Relaxed surfaces of ZrNi2Ge (Pnma)

Miller indices refer to the conventional cell with roughly a = 6.8 Å, b = 6.5 Å, c = 5.1 Å. A slab's termination, or an adsorbate's site, needn't be the most stable one. Unless it was free, the lattice is the bulk crystal's, which may come from another functional.

A (110) slab with CO added as an adsorbate (CGe16Ni32OZr16), relaxed in r2SCAN with the first 32 atoms held:
66
Lattice="-10.1562 0 0 -5.0781 -9.5128 0 0 0 23.2322" pbc="T T F"
Ge -6.982 -2.877 6.104
Ge -1.904 -2.877 6.104
Ni -10.692 -1.098 6.523
Ni -5.614 -1.098 6.523
Ge -14.536 -8.708 6.868
Ge -9.458 -8.708 6.868
Zr -12.027 -7.627 6.881
Zr -6.949 -7.627 6.881
Ni -12.409 -5.081 6.919
Ni -7.331 -5.081 6.919
Zr -9.482 -3.516 7.109
Zr -4.404 -3.516 7.109
Ni -9.47 -6.356 7.16
Ni -4.392 -6.356 7.16
Ni -8.094 -1.082 7.288
Ni -3.016 -1.082 7.288
Ni -7.19 -3.201 8.61
Ni -2.112 -3.201 8.61
Ge -10.968 -5.206 8.735
Ge -5.89 -5.206 8.735
Ni -13.279 -8.667 8.994
Ni -8.201 -8.667 8.994
Ni -10.635 -7.65 9.049
Ni -5.557 -7.65 9.049
Zr -5.796 -0.749 8.955
Zr -0.718 -0.749 8.955
Zr -8.398 -5.988 9.5
Zr -3.319 -5.988 9.5
Ni -9.611 -3.461 9.714
Ni -4.533 -3.461 9.714
Ge -8.335 -1.459 9.798
Ge -3.257 -1.459 9.798
Ge -11.972 -8.066 10.934
Ge -6.895 -8.031 10.94
Ni -10.71 -6.068 11.028
Ni -5.615 -6.033 11.021
Zr -11.902 -3.516 11.238
Zr -6.836 -3.514 11.233
Ni -9.651 -1.902 11.713
Ni -4.593 -1.874 11.685
Ni -1.949 -0.855 11.702
Ni -7.011 -0.849 11.724
Zr -14.513 -8.762 11.77
Zr -9.425 -8.76 11.782
Ge -9.349 -4.344 11.933
Ge -4.254 -4.298 12.028
Ni -13.115 -6.324 12.112
Ni -8.014 -6.256 12.154
Ni -12.199 -8.477 13.446
Ni -7.097 -8.45 13.393
Zr -10.776 -6.052 13.64
Zr -5.772 -5.975 13.629
Ni -5.862 -3.2 13.581
Ni -2.721 -4.478 13.798
Ni -10.594 -3.278 13.808
Zr -3.169 -1.991 13.832
Ge -5.7 -0.85 13.831
Ge -0.701 -0.871 13.779
Zr -8.242 -1.707 13.905
Ni -8.149 -4.419 13.977
Ni -4.526 -8.479 14.202
Ni -9.617 -8.447 14.235
Ge -13.32 -6.68 14.589
Ge -8.188 -6.741 14.623
C -9.334 -3.665 15.213
O -9.413 -3.543 16.385
